Relaxed surfaces of Sr3MoO6 (R-3)

Miller indices refer to the conventional cell with roughly a = 9.9 Å, c = 11.6 Å. A slab's termination, or an adsorbate's site, needn't be the most stable one. Unless it was free, the lattice is the bulk crystal's, which may come from another functional.

A (21-34) slab (10 Mo, 60 O and 30 Sr atoms), relaxed in r2SCAN+rVV10:
100
Lattice="6.8114 0 0 0.4548 21.7494 0 0 0 24.9271" pbc="T T F"
Sr 0.187 6.889 7.779
O 6.055 12.915 7.762
Sr 4.735 2.927 7.878
O 1.846 21.401 7.909
O 2.384 7.246 8.021
O 4.676 10.792 7.97
Sr 3.542 13.022 8.104
O 6.903 9.457 8.212
O 6.712 17.538 8.231
O 4.716 0.624 8.349
O 2.599 2.033 8.299
O 6.46 4.594 8.316
Sr 2.635 9.509 8.351
Mo 6.405 11.259 8.471
O 1.462 11.706 8.465
O 3.739 15.328 8.487
Sr 1.7 18.889 8.525
Sr 6.332 15.338 8.553
Mo 2.904 0.19 8.743
O 3.89 20.185 8.929
Sr 6.586 0.3 9.822
Sr 5.216 18.373 9.801
O 4.333 4.243 9.899
O 5.78 6.609 9.888
Sr 3.288 6.487 10.036
O 1.43 14.898 10.045
O 2.886 17.35 10.036
Mo 6.196 4.708 10.176
O 6.221 11.33 10.265
Mo 3.264 15.524 10.287
O 2.343 0.489 10.449
O 6.586 2.833 10.4
Sr 2.28 2.988 10.539
O 3.661 13.508 10.472
O 1.213 5.178 10.555
O 3.401 9.04 10.591
O 7.171 19.736 10.621
Sr 5.911 8.846 10.723
O 5.095 15.879 10.71
Sr 1.473 12.606 10.969
O 4.799 19.503 11.998
O 5.686 0.101 12.088
O 5.847 4.899 12.089
O 1.085 8.629 12.125
Sr 4.8 12.13 12.101
O 2.755 15.749 12.171
Sr 7.051 15.718 12.175
Sr 2.638 18.311 12.292
O 2.582 10.998 12.396
O 3.32 7.226 12.531
Mo 2.951 9.112 12.464
Mo 6.584 19.987 12.464
Sr 3.719 21.662 12.635
O 3.146 2.475 12.756
Sr 5.662 2.506 12.752
Sr 1.101 6.093 12.826
O 4.817 9.594 12.802
O 6.866 13.325 12.839
O 7.027 18.123 12.839
O 1.557 20.47 12.93
Sr 4.429 5.618 13.958
O 0.806 2.345 14.217
Sr 6.802 9.378 14.204
O 2.501 9.184 14.336
O 5.997 20.237 14.306
O 4.689 13.046 14.372
Sr 3.622 15.236 14.388
O 2.241 4.715 14.456
O 6.127 15.391 14.527
O 3.558 17.735 14.478
Mo 2.637 2.7 14.641
O 6.492 6.894 14.662
Mo 6.517 13.516 14.751
O 3.015 0.873 14.891
O 4.472 3.326 14.882
Sr 2.614 11.737 14.891
O 6.933 11.615 15.039
O 1.569 13.981 15.028
Sr 6.127 17.924 15.105
Sr 1.141 21.6 15.126
O 2.467 19.788 15.998
Mo 2.998 18.034 16.184
O 2.163 2.896 16.44
Sr 6.381 2.885 16.374
Sr 4.656 21.084 16.402
O 4.44 6.518 16.462
Mo 6.308 6.965 16.456
Sr 3.267 8.715 16.576
O 6.253 13.63 16.611
O 3.302 16.191 16.628
O 1.186 17.6 16.578
O 6.001 0.686 16.696
O 5.81 8.767 16.715
Sr 2.36 5.202 16.823
O 3.517 10.978 16.906
O 1.225 7.432 16.957
Sr 1.166 15.297 17.049
O 4.511 18.572 17.018
Sr 5.714 11.335 17.148
O 6.658 5.309 17.165

A (11-20) slab (6 Mo, 36 O and 18 Sr atoms), relaxed in r2SCAN+rVV10 with the first 25 atoms held:
60
Lattice="6.8114 0 0 -0.4548 9.4596 0 0 0 30.0329" pbc="T T F"
O 2.531 8.459 12.541
O 6.138 3.672 12.596
Sr 3.669 3.874 12.622
Sr 0.371 1.513 13.226
O 2.933 1.601 13.162
O 6.19 6.353 13.181
O 5.241 0.05 13.525
O 1.607 4.856 13.561
Mo 3.406 0 14.146
Mo -0.227 4.73 14.146
O 4.75 4.604 14.731
O 1.116 9.41 14.767
O 0.167 3.107 15.111
O 3.424 7.859 15.131
Sr 5.985 7.947 15.067
Sr 2.688 5.585 15.67
O 0.219 5.788 15.696
O 3.825 1.001 15.752
Sr 1.592 1.745 16.598
Sr 4.992 2.985 16.591
O 2.759 3.729 17.437
O 5.91 8.401 17.492
Sr 3.441 8.604 17.518
O 6.417 1.623 18.077
O 2.705 6.33 18.058
O 5.895 8.246 7.654
Sr 3.521 8.351 7.809
O 2.717 6.072 8.14
O 6.522 1.464 8.246
Sr 0.2 6.207 8.298
O 4.986 4.851 8.724
O 1.448 9.268 8.686
Mo -0.371 9.385 9.05
Mo 3.309 4.917 9.481
O 4.468 9.252 9.725
O 1.438 4.595 9.814
Sr 6.247 3.058 10.027
O 3.646 3.19 10.188
O -0.103 7.609 10.152
Sr 2.9 0.816 10.715
O 0.424 0.888 10.777
O 3.601 5.884 10.964
Sr 1.297 6.533 11.745
Sr 4.874 7.9 11.674
Sr 0.143 6.198 18.111
O 5.067 4.682 18.389
O 1.846 0.168 18.494
Mo 0.01 0.008 19.035
Mo 3.234 4.69 19.062
O 4.513 9.368 19.606
O 1.379 4.659 19.758
Sr 6.176 3.142 19.961
O -0.036 7.801 19.99
O 3.682 3.166 20.054
O 3.782 5.859 20.489
Sr 2.82 0.915 20.63
O 0.364 1.014 20.602
Sr 1.663 6.646 21.237
Sr 4.817 7.857 21.414
O 2.729 8.502 22.017

A (01-12) slab (6 Mo, 36 O and 18 Sr atoms), relaxed in r2SCAN+rVV10 with the first 24 atoms held:
60
Lattice="6.8114 0 0 0 9.7922 0 0 0 29.567" pbc="T T F"
Sr 4.537 2.452 12.286
O 6.523 3.931 12.407
O 3.196 8.808 12.43
Sr 5.758 8.872 12.517
O 2.304 1.605 13.03
O 5.683 6.446 12.972
Sr 3.214 6.42 13.175
O 4.295 4.311 13.905
Mo 2.723 0 14.03
Mo 6.129 4.896 14.03
O 0.888 9.171 13.981
O 4.558 0.621 14.08
O 1.152 5.481 14.156
Sr 2.233 3.372 14.886
O 3.143 8.187 15.031
O 6.576 3.346 15.089
Sr 6.5 0.92 15.544
O 2.25 0.985 15.631
O 5.735 5.861 15.654
Sr 0.91 7.341 15.775
Sr 4.31 7.348 17.016
O 6.296 8.827 17.137
O 2.969 3.912 17.16
Sr 5.53 3.976 17.247
O 3.508 3.872 7.692
Sr 5.959 3.96 7.928
O 5.899 1.569 8.273
O 2.524 6.364 8.32
Sr 3.365 1.586 8.366
O 1.313 0.422 9.095
O 4.627 9.282 9.105
O 1.111 4.189 9.247
Mo 2.988 4.894 9.193
Mo 6.293 0.178 9.466
O 4.797 5.275 9.53
Sr 2.568 8.165 9.994
O 3.381 2.993 10.243
O 6.807 8.3 10.247
Sr 6.779 5.832 10.818
O 2.487 5.813 10.916
O 6.087 1.03 11.037
Sr 1.238 2.552 11.082
O 5.598 1.575 17.824
O 2.115 6.557 17.767
Sr 3.074 1.465 17.885
O 0.639 4.412 18.615
O 4.095 9.144 18.658
Mo 2.509 4.932 18.754
O 4.339 5.513 18.824
Mo 5.944 9.665 18.87
O 1.023 0.45 18.976
Sr 2.078 8.143 19.607
O 2.828 3.229 19.735
O 6.444 8.166 19.831
Sr 0.513 2.524 20.098
O 2.058 5.821 20.341
Sr 6.284 5.781 20.334
O 5.47 0.893 20.389
Sr 4.202 2.575 21.517
O 5.979 3.822 21.54

A (12-32) slab (8 Mo, 48 O and 24 Sr atoms), relaxed in r2SCAN+rVV10:
80
Lattice="9.4706 0 0 -0.3271 11.9237 0 0 0 27.4672" pbc="T T F"
O 4.135 2.885 7.718
Sr 3.593 0.61 8.141
O 2.771 10.102 8.619
O 8.622 2.391 8.698
Sr 7.199 4.137 8.661
O 5.021 5.14 8.989
O 2.375 4.514 9.212
O 4.969 11.23 9.23
Mo 4.022 3.644 9.353
Sr 7.275 0.721 9.542
Sr 1.319 6.523 9.636
O 5.588 8.677 9.728
O 5.693 2.64 9.843
Mo 4.065 9.691 9.804
O 2.949 1.941 9.934
O 3.08 8.037 10.239
Sr 0.726 3.068 10.251
O 8.67 5.238 10.303
O 8.523 11.098 10.576
Sr 7.842 8.807 10.8
Sr 4.887 6.519 10.984
O 4.065 4.207 11.36
O 3.716 10.338 11.491
O 0.197 7.306 11.609
Sr 2.536 0.384 11.677
O 7.155 0.679 12.032
O 0.352 1.33 11.973
O 7.074 6.802 11.996
Sr 5.695 2.668 12.247
Mo 8.628 5.659 12.198
Sr 2.059 8.633 12.399
Mo 8.474 11.681 12.358
O 0.782 4.701 12.466
O 7.635 4.147 12.72
O 0.658 10.697 12.668
O 7.433 10.063 12.808
O 3.796 7.046 13.24
Sr 5.289 11.179 13.313
O 3.958 1.11 13.415
Sr 3.053 4.638 13.5
Sr 0.047 2.709 13.968
O 8.612 6.237 14.052
O 8.775 0.301 14.227
Sr 6.954 8.092 14.154
O 4.935 3.2 14.747
O 4.81 9.208 14.659
O 2.114 8.574 14.8
O 2.317 2.646 15.001
Mo 3.769 7.59 15.109
Sr 0.713 10.638 15.068
Sr 6.875 4.68 15.22
Mo 3.943 1.688 15.269
O 5.415 6.668 15.435
O 5.496 0.545 15.471
O 2.748 6.017 15.494
Sr 0.564 6.963 15.79
O 2.902 0.041 15.858
O 8.527 8.933 15.976
O 8.505 3.14 16.108
Sr 7.683 0.828 16.483
Sr 4.401 10.464 16.667
O 3.72 8.173 16.891
O 3.9 2.109 17.164
Sr 2.374 4.279 17.216
O -0.307 11.234 17.229
O 0.15 5.407 17.534
O 6.877 4.707 17.624
Mo 8.178 9.58 17.663
O 6.655 10.594 17.739
Sr 1.78 0.824 17.831
Sr 5.295 6.626 17.925
Mo 8.548 3.704 18.114
O 7.274 8.042 18.237
O 0.724 2.834 18.255
O 7.549 2.207 18.479
Sr 5.371 3.21 18.806
O 3.948 4.956 18.769
O 0.001 9.169 18.848
Sr 8.977 6.738 19.326
O 8.435 4.462 19.749

A (01-12) slab (6 Mo, 36 O and 18 Sr atoms), relaxed in r2SCAN+rVV10:
60
Lattice="6.8114 0 0 0 9.7922 0 0 0 28.3487" pbc="T T F"
O 3.541 3.992 7.848
O 6.648 9.079 7.798
Sr 6.005 3.962 8.029
Sr 5.047 7.403 8.273
O 5.785 1.758 8.471
O 2.795 6.551 8.507
Sr 3.356 1.679 8.609
Mo 6.353 0.2 9.327
O 1.169 4.341 9.315
O 4.408 9.386 9.3
Mo 2.992 4.938 9.401
O 1.357 0.691 9.564
O 4.966 5.405 9.581
O 6.66 8.217 10.31
Sr 2.368 8.343 10.274
O 3.355 3.28 10.437
O 2.532 5.905 11.034
O 6.01 0.996 11.102
Sr 0.017 5.837 11.053
Sr 1.152 2.475 11.268
Sr 4.544 2.454 12.421
O 6.512 3.94 12.55
O 3.171 8.823 12.553
Sr 5.749 8.9 12.594
O 5.691 6.46 13.134
O 2.317 1.625 13.196
Sr 3.232 6.43 13.306
O 4.293 4.317 14.069
O 0.886 9.195 14.116
Mo 2.723 0 14.174
O 4.561 0.598 14.233
Mo 6.129 4.896 14.174
O 1.154 5.475 14.28
Sr 2.215 3.362 15.043
O 6.567 3.332 15.215
O 3.13 8.168 15.152
Sr 6.509 0.892 15.755
O 2.276 0.969 15.796
O 5.746 5.852 15.798
Sr 0.903 7.338 15.928
Sr 4.295 7.317 17.081
O 6.248 8.796 17.247
O 2.915 3.887 17.315
Sr 5.43 3.955 17.296
O 2.092 6.512 17.911
O 5.598 1.576 18.038
Sr 3.079 1.45 18.074
O 0.481 4.387 18.768
O 4.09 9.101 18.785
Mo 2.455 4.854 18.947
O 1.039 0.406 19.049
O 4.278 5.452 19.033
Mo 5.906 9.592 19.022
Sr 2.091 8.114 19.74
O 2.652 3.241 19.841
O 6.473 8.034 19.878
Sr 0.4 2.389 20.076
Sr 6.253 5.83 20.32
O 1.905 5.801 20.5
O 5.61 0.713 20.551

A (21-34) slab (16 Mo, 96 O and 48 Sr atoms), relaxed in r2SCAN+rVV10 with the first 58 atoms held:
160
Lattice="6.8114 0 0 0.4548 21.7494 0 0 0 31.3157" pbc="T T F"
Sr 2.688 18.242 12.571
O 3.196 2.456 12.724
O 3.37 7.231 12.667
O 6.751 13.357 12.712
O 7.03 18.131 12.742
Sr 5.758 2.475 12.83
O 4.786 9.649 12.778
O 1.607 20.458 12.831
Sr 1.137 6.145 12.968
Sr 4.537 5.612 14.089
Sr 6.728 9.283 14.226
O 4.522 13.049 14.226
O 0.888 2.108 14.278
O 2.478 9.302 14.333
O 5.91 15.377 14.314
O 6.19 20.15 14.345
O 2.304 4.527 14.39
Sr 3.441 15.265 14.486
Mo 2.723 2.646 14.593
Mo 6.357 13.521 14.593
Sr 2.46 11.776 14.7
O 3.143 0.765 14.796
O 6.523 6.892 14.841
O 4.558 3.183 14.908
O 6.803 11.665 14.872
O 3.424 17.739 14.853
O 1.379 13.993 14.961
Sr 5.985 17.759 14.96
Sr 1.365 21.429 15.098
Sr 4.764 20.896 16.218
Sr 6.5 2.817 16.356
O 4.295 6.583 16.355
O 5.683 8.911 16.444
O 1.116 17.392 16.408
O 2.25 2.836 16.463
O 5.962 13.684 16.474
O 2.531 19.81 16.52
Sr 3.214 8.799 16.615
Mo 6.129 7.055 16.723
Mo 2.951 17.929 16.723
Sr 2.233 5.31 16.83
O 3.37 16.048 16.926
O 6.296 0.426 16.971
O 6.576 5.199 17.001
O 3.196 11.273 16.983
O 4.786 18.467 17.037
O 1.152 7.527 17.09
Sr 5.758 11.293 17.089
Sr 1.137 14.963 17.227
Sr 4.537 14.43 18.348
O 4.068 0.117 18.485
O 0.888 10.926 18.537
Sr 6.728 18.1 18.485
O 5.455 2.445 18.573
O 5.735 7.218 18.604
O 2.304 13.344 18.649
O 2.478 18.12 18.592
Sr 2.986 2.333 18.745
Sr 0.18 6.893 7.827
O 6.013 12.968 7.764
O 1.863 21.44 7.819
Sr 4.741 3.013 7.923
O 4.64 10.836 7.895
Sr 3.497 13.087 8.044
O 2.372 7.27 8.071
O 6.865 9.474 8.206
O 4.659 0.673 8.295
O 2.583 2.14 8.306
O 6.648 17.624 8.273
O 6.495 4.613 8.402
Sr 2.619 9.535 8.373
Mo 6.362 11.284 8.426
O 1.421 11.732 8.402
O 3.653 15.417 8.47
Sr 6.266 15.411 8.516
Sr 1.654 18.936 8.635
Mo 2.845 0.288 8.713
O 3.824 20.32 9.161
Sr 6.519 0.36 9.806
O 5.757 6.632 9.947
Sr 5.131 18.415 9.858
O 4.328 4.3 9.957
O 1.369 14.955 10.006
Sr 3.262 6.526 10.104
O 6.183 11.341 10.217
O 2.814 17.4 10.161
Mo 6.187 4.753 10.266
Mo 3.205 15.566 10.283
O 2.185 0.632 10.391
O 3.596 13.544 10.394
O 6.561 2.86 10.45
Sr 2.258 3.075 10.546
O 1.196 5.245 10.645
O 3.409 9.008 10.606
O 7.069 19.807 10.583
Sr 5.935 8.87 10.736
O 5.04 15.921 10.665
Sr 1.414 12.646 10.894
Sr 4.713 12.134 11.997
O 5.673 0.094 12.109
O 1.107 8.562 12.133
Sr 7.001 15.743 12.087
O 4.789 19.48 12.129
O 5.888 4.885 12.18
O 2.726 15.687 12.196
O 2.512 10.997 12.303
Mo 6.601 19.987 12.44
Sr 3.691 21.692 12.437
Mo 2.952 9.105 12.479
Mo 2.723 11.47 18.837
Mo 5.885 0.589 18.876
Sr 2.439 20.633 18.878
O 3.162 9.579 19.013
O 2.948 4.889 19.12
O 6.598 15.691 19.135
O 0.885 1.095 19.187
Sr 5.484 4.833 19.229
O 4.568 12.013 19.183
O 6.813 20.481 19.207
Sr 0.961 8.442 19.319
Sr 4.261 7.93 20.421
Sr 6.55 11.705 20.579
O 5.416 0.769 20.733
O 0.634 4.654 20.65
O 2.265 11.567 20.71
O 4.478 15.33 20.67
Sr 3.416 17.501 20.769
O 2.078 7.032 20.922
O 5.924 17.716 20.866
O 3.489 19.943 20.924
Mo 2.469 5.009 21.033
Mo 6.299 15.822 21.049
O 6.303 9.235 21.099
O 2.861 3.176 21.155
Sr 2.412 14.05 21.211
O 4.306 5.62 21.31
O 6.728 13.943 21.369
O 1.346 16.275 21.358
Sr 0.543 2.161 21.458
Sr 5.967 20.215 21.51
O 1.85 0.255 22.154
Mo 2.829 20.287 22.603
Sr 4.02 1.639 22.68
O 2.021 5.158 22.845
Sr 6.22 5.164 22.8
O 4.254 8.843 22.914
Mo 6.124 9.292 22.89
Sr 3.056 11.04 22.942
O 5.99 15.963 22.914
O 5.838 2.952 23.042
O 3.091 18.435 23.01
O 1.015 19.903 23.02
O 5.621 11.101 23.11
O 3.302 13.305 23.245
Sr 2.177 7.488 23.272
O 1.034 9.739 23.421
Sr 0.933 17.563 23.392
Sr 5.494 13.682 23.489
O 4.266 20.885 23.496
O 6.473 7.607 23.552
